Relaxed structures from a DFT study of Cd on Si's site in Si (Fd-3m)

They can include metastable forms, forms that only their symmetry keeps from distorting, and reference structures, such as a clean host or a free molecule. Many lattices were held, and may come from another functional. Learned potentials proposed many of the starting structures, and made any amorphous part.

A supercell with the defect (1 Cd and 215 Si atoms, net moment 2 μB), relaxed in HSE06:
216
Lattice="16.3327 0 0 0 0 16.3327 0 -16.3327 0" pbc="T T T"
Si 0.721 -15.61 0.644
Cd 14.338 -1.998 0.637
Si 6.124 -15.651 0.679
Si 11.561 -15.642 0.674
Si 3.427 -12.906 0.676
Si 8.839 -12.923 0.677
Si 14.294 -12.929 0.677
Si 0.682 -10.209 0.679
Si 6.127 -10.206 0.68
Si 11.568 -10.21 0.681
Si 3.41 -7.493 0.677
Si 8.827 -7.506 0.686
Si 14.289 -7.491 0.682
Si 0.69 -4.772 0.674
Si 6.122 -4.764 0.681
Si 11.523 -4.81 0.697
Si 3.404 -2.039 0.677
Si 8.84 -2.043 0.682
Si 4.763 -14.289 2.038
Si 10.197 -14.281 2.041
Si 15.659 -14.298 2.023
Si 2.043 -11.569 2.039
Si 7.482 -11.568 2.044
Si 12.932 -11.57 2.039
Si 4.765 -8.851 2.043
Si 10.204 -8.854 2.043
Si 15.653 -8.851 2.042
Si 2.051 -6.135 2.042
Si 7.479 -6.129 2.043
Si 12.924 -6.141 2.048
Si 4.762 -3.401 2.039
Si 10.191 -3.407 2.047
Si 2.033 -0.675 2.022
Si 7.482 -0.68 2.042
Si 15.72 -3.533 2.172
Si 12.802 -0.613 2.17
Si 3.397 -15.655 3.395
Si 8.846 -15.656 3.403
Si 14.298 -15.642 3.412
Si 0.678 -12.935 3.396
Si 6.123 -12.932 3.402
Si 11.571 -12.931 3.4
Si 3.401 -10.209 3.402
Si 8.845 -10.212 3.405
Si 14.29 -10.21 3.403
Si 0.677 -7.487 3.403
Si 6.121 -7.488 3.405
Si 11.563 -7.496 3.409
Si 3.401 -4.761 3.4
Si 8.837 -4.769 3.408
Si 0.69 -2.035 3.41
Si 6.123 -2.042 3.403
Si 14.276 -4.813 3.451
Si 11.523 -2.058 3.45
Si 2.04 -14.293 4.759
Si 7.486 -14.291 4.762
Si 12.93 -14.281 4.774
Si 4.763 -11.569 4.762
Si 10.207 -11.573 4.765
Si 15.654 -11.571 4.761
Si 12.929 -8.854 4.769
Si 2.042 -8.847 4.763
Si 7.484 -8.848 4.765
Si 15.649 -6.158 4.797
Si 4.76 -6.126 4.764
Si 10.205 -6.127 4.767
Si 2.051 -3.403 4.774
Si 7.478 -3.404 4.768
Si 12.925 -3.409 4.781
Si 4.761 -0.679 4.761
Si 10.176 -0.684 4.796
Si 15.649 -0.684 4.769
Si 0.681 -15.652 6.124
Si 6.124 -15.652 6.122
Si 11.569 -15.656 6.126
Si 3.402 -12.93 6.12
Si 8.847 -12.933 6.124
Si 14.295 -12.923 6.132
Si 0.681 -10.208 6.123
Si 6.124 -10.209 6.124
Si 11.566 -10.212 6.127
Si 3.4 -7.486 6.124
Si 8.845 -7.488 6.127
Si 14.286 -7.506 6.146
Si 0.677 -4.764 6.125
Si 6.121 -4.767 6.127
Si 11.563 -4.77 6.135
Si 3.409 -2.038 6.132
Si 8.827 -2.048 6.145
Si 14.289 -2.043 6.131
Si 4.765 -14.289 7.481
Si 10.209 -14.291 7.486
Si 15.654 -14.29 7.486
Si 2.044 -11.568 7.482
Si 7.486 -11.569 7.485
Si 12.928 -11.567 7.49
Si 15.655 -8.854 7.493
Si 4.764 -8.846 7.485
Si 10.207 -8.848 7.487
Si 2.042 -6.124 7.486
Si 7.485 -6.126 7.487
Si 12.928 -6.129 7.493
Si 4.765 -3.405 7.49
Si 10.204 -3.405 7.493
Si 15.653 -3.403 7.49
Si 2.043 -0.679 7.487
Si 7.479 -0.677 7.492
Si 12.93 -0.68 7.49
Si 8.849 -15.652 8.847
Si 14.293 -15.651 8.847
Si 3.407 -15.649 8.842
Si 0.684 -12.926 8.842
Si 6.126 -12.929 8.845
Si 11.569 -12.932 8.848
Si 3.403 -10.206 8.845
Si 8.847 -10.209 8.848
Si 14.292 -10.206 8.845
Si 0.681 -7.484 8.847
Si 6.124 -7.486 8.848
Si 3.401 -4.764 8.848
Si 14.29 -4.764 8.849
Si 0.682 -2.04 8.848
Si 6.127 -2.041 8.845
Si 11.568 -2.042 8.849
Si 11.566 -7.488 8.852
Si 8.845 -4.767 8.852
Si 2.047 -14.286 10.201
Si 7.49 -14.289 10.206
Si 12.933 -14.289 10.208
Si 4.766 -11.567 10.206
Si 10.209 -11.569 10.209
Si 15.657 -11.556 10.194
Si 12.928 -8.851 10.207
Si 2.044 -8.843 10.207
Si 7.487 -8.846 10.208
Si 4.764 -6.123 10.208
Si 10.207 -6.126 10.211
Si 15.654 -6.122 10.209
Si 2.044 -3.399 10.209
Si 7.482 -3.405 10.207
Si 12.932 -3.401 10.209
Si 4.777 -0.675 10.194
Si 10.21 -0.679 10.21
Si 15.656 -0.676 10.208
Si 14.295 -12.905 11.544
Si 3.427 -2.037 11.544
Si 11.576 -15.655 11.574
Si 0.689 -15.644 11.561
Si 6.129 -15.649 11.565
Si 3.406 -12.927 11.566
Si 8.851 -12.931 11.569
Si 0.684 -10.204 11.565
Si 6.126 -10.206 11.568
Si 11.569 -10.209 11.571
Si 3.402 -7.481 11.569
Si 8.847 -7.485 11.572
Si 14.295 -7.493 11.562
Si 0.678 -4.757 11.573
Si 6.124 -4.763 11.571
Si 11.571 -4.761 11.57
Si 8.84 -2.038 11.562
Si 14.294 -2.039 11.567
Si 4.771 -14.286 12.925
Si 10.213 -14.293 12.932
Si 15.657 -14.252 12.891
Si 2.046 -11.562 12.925
Si 7.49 -11.568 12.928
Si 12.933 -11.57 12.928
Si 4.765 -8.842 12.928
Si 10.209 -8.847 12.93
Si 15.654 -8.848 12.929
Si 2.04 -6.12 12.932
Si 7.486 -6.124 12.93
Si 12.93 -6.135 12.92
Si 4.763 -3.399 12.928
Si 10.197 -3.402 12.92
Si 15.66 -3.384 12.936
Si 2.079 -0.675 12.892
Si 7.485 -0.679 12.929
Si 12.949 -0.674 12.937
Si 14.327 -15.608 14.246
Si 0.723 -2.006 14.25
Si 8.848 -15.652 14.291
Si 3.41 -15.644 14.283
Si 0.688 -12.922 14.283
Si 6.129 -12.927 14.288
Si 11.576 -12.935 14.294
Si 3.406 -10.203 14.288
Si 8.849 -10.208 14.291
Si 14.292 -10.209 14.29
Si 0.681 -7.486 14.291
Si 6.125 -7.483 14.291
Si 11.569 -7.486 14.295
Si 3.398 -4.757 14.294
Si 8.846 -4.763 14.295
Si 14.3 -4.772 14.28
Si 6.124 -2.04 14.29
Si 11.56 -2.034 14.281
Si 15.758 -0.571 15.542
Si 2.079 -14.254 15.647
Si 12.949 -14.299 15.645
Si 4.777 -11.556 15.647
Si 15.656 -11.569 15.648
Si 7.479 -8.854 15.649
Si 12.802 -3.532 15.582
Si 2.035 -3.384 15.646
Si 4.764 -0.676 15.648
Si 7.485 -14.29 15.651
Si 10.211 -11.571 15.65
Si 12.93 -8.851 15.652
Si 2.042 -8.847 15.651
Si 10.176 -6.157 15.655
Si 4.762 -6.122 15.65
Si 15.65 -6.13 15.655
Si 7.482 -3.403 15.651
Si 10.204 -0.684 15.656

A supercell with the defect (1 Cd and 215 Si atoms), relaxed in HSE06:
216
Lattice="16.3327 0 0 0 0 16.3327 0 -16.3327 0" pbc="T T T"
Cd 14.304 -2.04 0.623
Si 11.56 -15.668 0.674
Si 0.735 -15.619 0.662
Si 6.125 -15.649 0.68
Si 3.427 -12.905 0.679
Si 8.846 -12.93 0.68
Si 14.293 -12.937 0.678
Si 0.677 -10.206 0.68
Si 6.125 -10.208 0.683
Si 11.571 -10.21 0.68
Si 3.403 -7.486 0.683
Si 8.823 -7.509 0.682
Si 14.288 -7.478 0.682
Si 0.691 -4.752 0.683
Si 6.121 -4.767 0.681
Si 11.512 -4.796 0.673
Si 3.41 -2.039 0.681
Si 8.836 -2.045 0.679
Si 4.769 -14.285 2.042
Si 10.203 -14.298 2.035
Si 15.653 -14.31 2.025
Si 2.04 -11.569 2.039
Si 7.489 -11.568 2.042
Si 12.933 -11.574 2.038
Si 4.76 -8.851 2.043
Si 10.208 -8.849 2.041
Si 15.649 -8.843 2.04
Si 2.049 -6.123 2.044
Si 7.475 -6.134 2.043
Si 12.925 -6.111 2.033
Si 4.765 -3.403 2.042
Si 10.181 -3.415 2.045
Si 2.057 -0.672 2.041
Si 7.482 -0.68 2.04
Si 15.784 -3.466 2.188
Si 12.797 -0.641 2.167
Si 8.847 -15.66 3.403
Si 14.298 -15.668 3.405
Si 3.413 -15.648 3.406
Si 0.677 -12.943 3.392
Si 6.129 -12.927 3.403
Si 11.575 -12.945 3.393
Si 3.397 -10.209 3.403
Si 8.853 -10.212 3.403
Si 14.291 -10.209 3.399
Si 0.676 -7.478 3.4
Si 6.12 -7.495 3.406
Si 11.569 -7.478 3.397
Si 3.407 -4.761 3.409
Si 8.828 -4.773 3.411
Si 14.28 -4.765 3.423
Si 6.124 -2.042 3.403
Si 11.509 -2.068 3.455
Si 0.741 -2.023 3.46
Si 2.042 -14.292 4.763
Si 7.489 -14.29 4.761
Si 12.935 -14.295 4.766
Si 4.763 -11.568 4.762
Si 10.214 -11.579 4.757
Si 15.655 -11.576 4.755
Si 7.488 -8.854 4.764
Si 2.039 -8.844 4.761
Si 12.927 -8.845 4.758
Si 4.764 -6.131 4.766
Si 10.205 -6.127 4.766
Si 15.65 -6.134 4.781
Si 2.082 -3.403 4.807
Si 7.475 -3.404 4.772
Si 12.922 -3.405 4.789
Si 4.77 -0.68 4.769
Si 10.171 -0.687 4.8
Si 15.656 -0.683 4.783
Si 11.571 -15.659 6.123
Si 0.684 -15.647 6.134
Si 6.129 -15.648 6.125
Si 3.403 -12.928 6.123
Si 8.85 -12.931 6.121
Si 14.296 -12.93 6.125
Si 0.681 -10.21 6.119
Si 6.125 -10.211 6.124
Si 11.568 -10.21 6.118
Si 3.4 -7.489 6.125
Si 8.846 -7.492 6.125
Si 14.285 -7.495 6.135
Si 0.681 -4.762 6.13
Si 6.12 -4.77 6.13
Si 11.562 -4.774 6.139
Si 14.292 -2.044 6.139
Si 3.427 -2.035 6.154
Si 8.824 -2.05 6.151
Si 4.765 -14.288 7.483
Si 10.212 -14.29 7.482
Si 15.655 -14.286 7.492
Si 2.044 -11.566 7.483
Si 7.487 -11.571 7.484
Si 12.932 -11.565 7.481
Si 10.207 -8.853 7.484
Si 15.655 -8.853 7.488
Si 4.765 -8.849 7.485
Si 2.041 -6.13 7.489
Si 7.486 -6.13 7.486
Si 12.927 -6.133 7.497
Si 4.77 -3.41 7.503
Si 10.203 -3.408 7.496
Si 15.654 -3.406 7.496
Si 2.045 -0.676 7.494
Si 7.479 -0.675 7.498
Si 12.929 -0.68 7.493
Si 3.406 -15.643 8.848
Si 8.852 -15.648 8.847
Si 14.293 -15.65 8.848
Si 0.682 -12.919 8.847
Si 6.125 -12.929 8.845
Si 11.572 -12.926 8.842
Si 3.403 -10.207 8.847
Si 8.846 -10.21 8.846
Si 14.29 -10.207 8.847
Si 6.124 -7.487 8.847
Si 0.682 -2.04 8.85
Si 6.125 -2.041 8.847
Si 11.568 -2.043 8.848
Si 0.678 -7.488 8.85
Si 11.564 -7.497 8.852
Si 3.396 -4.768 8.853
Si 8.843 -4.772 8.852
Si 14.288 -4.767 8.851
Si 2.046 -14.279 10.204
Si 7.488 -14.289 10.207
Si 12.932 -14.287 10.206
Si 4.765 -11.568 10.207
Si 10.211 -11.568 10.207
Si 15.656 -11.557 10.208
Si 12.928 -8.853 10.211
Si 2.041 -8.847 10.21
Si 7.485 -8.847 10.208
Si 4.762 -6.127 10.21
Si 10.204 -6.134 10.208
Si 15.65 -6.125 10.213
Si 2.039 -3.401 10.211
Si 7.472 -3.409 10.2
Si 12.927 -3.404 10.209
Si 4.776 -0.674 10.196
Si 10.207 -0.681 10.207
Si 15.655 -0.677 10.208
Si 3.429 -2.042 11.542
Si 8.819 -2.038 11.544
Si 11.57 -15.65 11.568
Si 0.69 -15.645 11.559
Si 6.125 -15.647 11.567
Si 3.403 -12.922 11.571
Si 8.851 -12.93 11.567
Si 14.292 -12.917 11.56
Si 0.678 -10.198 11.578
Si 6.123 -10.206 11.568
Si 11.57 -10.212 11.575
Si 3.395 -7.481 11.57
Si 8.845 -7.49 11.573
Si 14.288 -7.489 11.567
Si 0.67 -4.756 11.578
Si 6.121 -4.766 11.572
Si 11.561 -4.766 11.564
Si 14.289 -2.039 11.564
Si 4.769 -14.283 12.926
Si 10.209 -14.293 12.933
Si 15.656 -14.278 12.912
Si 2.039 -11.563 12.931
Si 7.49 -11.567 12.927
Si 12.933 -11.571 12.937
Si 4.757 -8.843 12.927
Si 10.211 -8.847 12.932
Si 15.648 -8.836 12.94
Si 2.034 -6.117 12.936
Si 7.48 -6.128 12.929
Si 12.926 -6.125 12.924
Si 4.762 -3.403 12.929
Si 10.164 -3.406 12.89
Si 15.644 -3.387 12.94
Si 2.087 -0.673 12.886
Si 7.479 -0.679 12.926
Si 12.931 -0.684 12.931
Si 0.738 -2.023 14.237
Si 11.511 -2.047 14.238
Si 14.314 -15.653 14.275
Si 3.413 -15.646 14.285
Si 8.839 -15.65 14.289
Si 0.683 -12.929 14.29
Si 6.127 -12.923 14.289
Si 11.578 -12.944 14.298
Si 3.395 -10.198 14.293
Si 8.852 -10.212 14.292
Si 14.291 -10.205 14.296
Si 0.666 -7.463 14.303
Si 6.12 -7.487 14.291
Si 11.567 -7.482 14.294
Si 3.401 -4.761 14.295
Si 8.837 -4.766 14.287
Si 14.263 -4.746 14.292
Si 6.122 -2.041 14.289
Si 2.082 -14.258 15.65
Si 4.772 -11.552 15.647
Si 7.475 -8.86 15.647
Si 12.768 -3.469 15.578
Si 2.046 -3.387 15.648
Si 7.477 -3.405 15.649
Si 4.767 -0.677 15.65
Si 10.194 -0.69 15.643
Si 15.804 -0.601 15.563
Si 7.483 -14.287 15.652
Si 12.946 -14.315 15.655
Si 10.214 -11.576 15.653
Si 15.653 -11.571 15.652
Si 2.032 -8.835 15.655
Si 12.929 -8.843 15.654
Si 10.168 -6.155 15.654
Si 4.76 -6.126 15.653
Si 15.632 -6.095 15.662
